Relaxed surfaces of TaN4Si2 (P63/mmc)

Miller indices refer to the conventional cell with roughly a = 3.0 Å, c = 20.0 Å. A slab's termination, or an adsorbate's site, needn't be the most stable one. Unless it was free, the lattice is the bulk crystal's, which may come from another functional.

A (0001) slab (32 N, 16 Si and 8 Ta atoms), relaxed in RPBE:
56
Lattice="2.95 0 0 0 10.2243 0 0 0 31.9486" pbc="T T F"
N 0 1.849 6.519
N 1.475 4.404 6.519
N 0 6.962 6.519
N 1.475 9.516 6.519
Si 1.475 0.996 7.026
Si 0 3.553 7.03
Si 1.475 6.109 7.026
Si 0 8.666 7.03
N 1.475 0.996 8.781
N 0 3.552 8.787
N 1.475 6.108 8.781
N 0 8.664 8.787
Ta 0 0.137 10.057
Ta 1.475 2.687 10.057
Ta 0 5.249 10.057
Ta 1.475 7.8 10.057
N 1.475 0.996 11.333
N 0 3.552 11.327
N 1.475 6.108 11.333
N 0 8.664 11.327
Si 1.475 0.995 13.089
Si 0 3.552 13.084
Si 1.475 6.108 13.089
Si 0 8.664 13.084
N 0 1.848 13.595
N 1.475 4.403 13.595
N 0 6.961 13.595
N 1.475 9.515 13.595
N 1.475 0.708 18.353
N 0 3.265 18.353
N 1.475 5.82 18.353
N 0 8.377 18.353
Si 0 1.561 18.86
Si 1.475 4.116 18.864
Si 0 6.673 18.86
Si 1.475 9.228 18.864
N 0 1.56 20.616
N 1.475 4.117 20.621
N 0 6.672 20.616
N 1.475 9.229 20.621
Ta 1.475 2.419 21.892
Ta 0 4.981 21.892
Ta 1.475 7.532 21.892
Ta 0 10.093 21.892
N 0 1.56 23.167
N 1.475 4.116 23.162
N 0 6.672 23.167
N 1.475 9.229 23.162
Si 0 1.56 24.923
Si 1.475 4.115 24.918
Si 0 6.672 24.923
Si 1.475 9.227 24.918
N 1.475 0.707 25.429
N 0 3.264 25.429
N 1.475 5.819 25.429
N 0 8.376 25.429

A (0001) slab with O added as an adsorbate (64 N, 1 O, 32 Si and 16 Ta atoms, net moment 2.3 μB), relaxed in RPBE with the first 88 atoms held:
113
Lattice="5.9 0 0 0 10.2243 0 0 0 31.9486" pbc="T T F"
N 0 1.849 5.269
N 2.95 1.849 5.269
N 1.475 4.404 5.269
N 4.425 4.404 5.269
N 0 6.962 5.269
N 2.95 6.962 5.269
N 1.475 9.516 5.269
N 4.425 9.516 5.269
Si 1.475 0.996 5.776
Si 4.425 0.996 5.776
Si 0 3.553 5.78
Si 2.95 3.553 5.78
Si 1.475 6.109 5.776
Si 4.425 6.109 5.776
Si 0 8.666 5.78
Si 2.95 8.666 5.78
N 1.475 0.996 7.531
N 4.425 0.996 7.531
N 0 3.552 7.537
N 2.95 3.552 7.537
N 1.475 6.108 7.531
N 4.425 6.108 7.531
N 0 8.664 7.537
N 2.95 8.664 7.537
Ta 0 0.137 8.807
Ta 2.95 0.137 8.807
Ta 1.475 2.687 8.807
Ta 4.425 2.687 8.807
Ta 0 5.249 8.807
Ta 2.95 5.249 8.807
Ta 1.475 7.8 8.807
Ta 4.425 7.8 8.807
N 1.475 0.996 10.083
N 4.425 0.996 10.083
N 0 3.552 10.077
N 2.95 3.552 10.077
N 1.475 6.108 10.083
N 4.425 6.108 10.083
N 0 8.664 10.077
N 2.95 8.664 10.077
Si 1.475 0.995 11.839
Si 4.425 0.995 11.839
Si 0 3.552 11.834
Si 2.95 3.552 11.834
Si 1.475 6.108 11.839
Si 4.425 6.108 11.839
Si 0 8.664 11.834
Si 2.95 8.664 11.834
N 0 1.848 12.345
N 2.95 1.848 12.345
N 1.475 4.403 12.345
N 4.425 4.403 12.345
N 0 6.961 12.345
N 2.95 6.961 12.345
N 1.475 9.515 12.345
N 4.425 9.515 12.345
N 1.475 0.708 17.103
N 4.425 0.708 17.103
N 0 3.265 17.103
N 2.95 3.265 17.103
N 1.475 5.82 17.103
N 4.425 5.82 17.103
N 0 8.377 17.103
N 2.95 8.377 17.103
Si 0 1.561 17.61
Si 2.95 1.561 17.61
Si 1.475 4.116 17.614
Si 4.425 4.116 17.614
Si 0 6.673 17.61
Si 2.95 6.673 17.61
Si 1.475 9.228 17.614
Si 4.425 9.228 17.614
N 0 1.56 19.366
N 2.95 1.56 19.366
N 1.475 4.117 19.371
N 4.425 4.117 19.371
N 0 6.672 19.366
N 2.95 6.672 19.366
N 1.475 9.229 19.371
N 4.425 9.229 19.371
Ta 1.475 2.419 20.642
Ta 4.425 2.419 20.642
Ta 0 4.981 20.642
Ta 2.95 4.981 20.642
Ta 1.475 7.532 20.642
Ta 4.425 7.532 20.642
Ta 0 10.093 20.642
Ta 2.95 10.093 20.642
N 4.419 9.19 21.732
N 2.954 1.553 21.912
N 5.892 1.551 21.913
N 1.475 4.11 21.899
N 4.424 4.123 21.906
N 0.016 6.667 21.906
N 2.933 6.666 21.907
N 1.473 9.198 21.906
Si 2.965 1.528 23.693
Si 5.881 1.528 23.696
Si 1.475 4.111 23.668
Si 4.424 4.113 23.679
Si 2.956 6.695 23.69
Si 5.895 6.691 23.688
Si 1.478 9.213 23.697
N 1.475 5.815 24.149
N 1.474 0.697 24.163
N 4.422 0.706 24.222
N 0 3.255 24.155
N 2.949 3.255 24.155
N 4.425 5.82 24.162
N 0.008 8.372 24.196
N 2.944 8.374 24.204
Si 4.43 9.21 24.863
O 4.478 9.138 26.444

A (0001) slab with O added as an adsorbate (64 N, 1 O, 32 Si and 16 Ta atoms), relaxed in RPBE with the first 88 atoms held:
113
Lattice="5.9 0 0 0 10.2243 0 0 0 31.9486" pbc="T T F"
N 0 1.849 5.269
N 2.95 1.849 5.269
N 1.475 4.404 5.269
N 4.425 4.404 5.269
N 0 6.962 5.269
N 2.95 6.962 5.269
N 1.475 9.516 5.269
N 4.425 9.516 5.269
Si 1.475 0.996 5.776
Si 4.425 0.996 5.776
Si 0 3.553 5.78
Si 2.95 3.553 5.78
Si 1.475 6.109 5.776
Si 4.425 6.109 5.776
Si 0 8.666 5.78
Si 2.95 8.666 5.78
N 1.475 0.996 7.531
N 4.425 0.996 7.531
N 0 3.552 7.537
N 2.95 3.552 7.537
N 1.475 6.108 7.531
N 4.425 6.108 7.531
N 0 8.664 7.537
N 2.95 8.664 7.537
Ta 0 0.137 8.807
Ta 2.95 0.137 8.807
Ta 1.475 2.687 8.807
Ta 4.425 2.687 8.807
Ta 0 5.249 8.807
Ta 2.95 5.249 8.807
Ta 1.475 7.8 8.807
Ta 4.425 7.8 8.807
N 1.475 0.996 10.083
N 4.425 0.996 10.083
N 0 3.552 10.077
N 2.95 3.552 10.077
N 1.475 6.108 10.083
N 4.425 6.108 10.083
N 0 8.664 10.077
N 2.95 8.664 10.077
Si 1.475 0.995 11.839
Si 4.425 0.995 11.839
Si 0 3.552 11.834
Si 2.95 3.552 11.834
Si 1.475 6.108 11.839
Si 4.425 6.108 11.839
Si 0 8.664 11.834
Si 2.95 8.664 11.834
N 0 1.848 12.345
N 2.95 1.848 12.345
N 1.475 4.403 12.345
N 4.425 4.403 12.345
N 0 6.961 12.345
N 2.95 6.961 12.345
N 1.475 9.515 12.345
N 4.425 9.515 12.345
N 1.475 0.708 17.103
N 4.425 0.708 17.103
N 0 3.265 17.103
N 2.95 3.265 17.103
N 1.475 5.82 17.103
N 4.425 5.82 17.103
N 0 8.377 17.103
N 2.95 8.377 17.103
Si 0 1.561 17.61
Si 2.95 1.561 17.61
Si 1.475 4.116 17.614
Si 4.425 4.116 17.614
Si 0 6.673 17.61
Si 2.95 6.673 17.61
Si 1.475 9.228 17.614
Si 4.425 9.228 17.614
N 0 1.56 19.366
N 2.95 1.56 19.366
N 1.475 4.117 19.371
N 4.425 4.117 19.371
N 0 6.672 19.366
N 2.95 6.672 19.366
N 1.475 9.229 19.371
N 4.425 9.229 19.371
Ta 1.475 2.419 20.642
Ta 4.425 2.419 20.642
Ta 0 4.981 20.642
Ta 2.95 4.981 20.642
Ta 1.475 7.532 20.642
Ta 4.425 7.532 20.642
Ta 0 10.093 20.642
Ta 2.95 10.093 20.642
N 0 1.559 21.918
N 2.95 1.564 21.915
N 1.477 4.105 21.899
N 4.423 4.105 21.899
N 2.95 6.68 21.909
N 1.474 9.236 21.907
N 4.426 9.236 21.907
N 0 6.671 21.968
Si 1.541 9.295 23.633
Si 4.359 9.295 23.633
Si 0 1.575 23.669
Si 2.95 1.593 23.666
Si 1.482 4.104 23.653
Si 4.418 4.104 23.653
Si 2.95 6.65 23.663
Si 0 6.635 23.846
N 0 8.502 24.09
N 1.488 0.74 24.18
N 4.412 0.74 24.18
N 0 3.267 24.169
N 2.95 3.265 24.174
N 1.514 5.772 24.159
N 4.385 5.772 24.159
N 2.95 8.382 24.174
O 0 7.631 25.31

A (0001) slab (64 N, 32 Si and 16 Ta atoms), relaxed in RPBE with the first 88 atoms held:
112
Lattice="5.9 0 0 0 10.2243 0 0 0 31.9486" pbc="T T F"
N 0 1.849 5.269
N 2.95 1.849 5.269
N 1.475 4.404 5.269
N 4.425 4.404 5.269
N 0 6.962 5.269
N 2.95 6.962 5.269
N 1.475 9.516 5.269
N 4.425 9.516 5.269
Si 1.475 0.996 5.776
Si 4.425 0.996 5.776
Si 0 3.553 5.78
Si 2.95 3.553 5.78
Si 1.475 6.109 5.776
Si 4.425 6.109 5.776
Si 0 8.666 5.78
Si 2.95 8.666 5.78
N 1.475 0.996 7.531
N 4.425 0.996 7.531
N 0 3.552 7.537
N 2.95 3.552 7.537
N 1.475 6.108 7.531
N 4.425 6.108 7.531
N 0 8.664 7.537
N 2.95 8.664 7.537
Ta 0 0.137 8.807
Ta 2.95 0.137 8.807
Ta 1.475 2.687 8.807
Ta 4.425 2.687 8.807
Ta 0 5.249 8.807
Ta 2.95 5.249 8.807
Ta 1.475 7.8 8.807
Ta 4.425 7.8 8.807
N 1.475 0.996 10.083
N 4.425 0.996 10.083
N 0 3.552 10.077
N 2.95 3.552 10.077
N 1.475 6.108 10.083
N 4.425 6.108 10.083
N 0 8.664 10.077
N 2.95 8.664 10.077
Si 1.475 0.995 11.839
Si 4.425 0.995 11.839
Si 0 3.552 11.834
Si 2.95 3.552 11.834
Si 1.475 6.108 11.839
Si 4.425 6.108 11.839
Si 0 8.664 11.834
Si 2.95 8.664 11.834
N 0 1.848 12.345
N 2.95 1.848 12.345
N 1.475 4.403 12.345
N 4.425 4.403 12.345
N 0 6.961 12.345
N 2.95 6.961 12.345
N 1.475 9.515 12.345
N 4.425 9.515 12.345
N 1.475 0.708 17.103
N 4.425 0.708 17.103
N 0 3.265 17.103
N 2.95 3.265 17.103
N 1.475 5.82 17.103
N 4.425 5.82 17.103
N 0 8.377 17.103
N 2.95 8.377 17.103
Si 0 1.561 17.61
Si 2.95 1.561 17.61
Si 1.475 4.116 17.614
Si 4.425 4.116 17.614
Si 0 6.673 17.61
Si 2.95 6.673 17.61
Si 1.475 9.228 17.614
Si 4.425 9.228 17.614
N 0 1.56 19.366
N 2.95 1.56 19.366
N 1.475 4.117 19.371
N 4.425 4.117 19.371
N 0 6.672 19.366
N 2.95 6.672 19.366
N 1.475 9.229 19.371
N 4.425 9.229 19.371
Ta 1.475 2.419 20.642
Ta 4.425 2.419 20.642
Ta 0 4.981 20.642
Ta 2.95 4.981 20.642
Ta 1.475 7.532 20.642
Ta 4.425 7.532 20.642
Ta 0 10.093 20.642
Ta 2.95 10.093 20.642
N 0 1.562 21.918
N 2.95 1.562 21.918
N 1.475 4.116 21.912
N 4.425 4.116 21.912
N 0 6.674 21.918
N 2.95 6.674 21.918
N 1.475 9.228 21.912
N 4.425 9.229 21.912
Si 0 1.561 23.673
Si 2.95 1.561 23.673
Si 1.475 4.116 23.668
Si 4.425 4.116 23.668
Si 0 6.673 23.673
Si 2.95 6.673 23.673
Si 1.475 9.228 23.669
Si 4.425 9.228 23.668
N 1.475 0.708 24.179
N 4.425 0.708 24.18
N 0 3.265 24.18
N 2.95 3.265 24.18
N 1.475 5.82 24.18
N 4.425 5.82 24.179
N 0 8.378 24.18
N 2.95 8.378 24.18
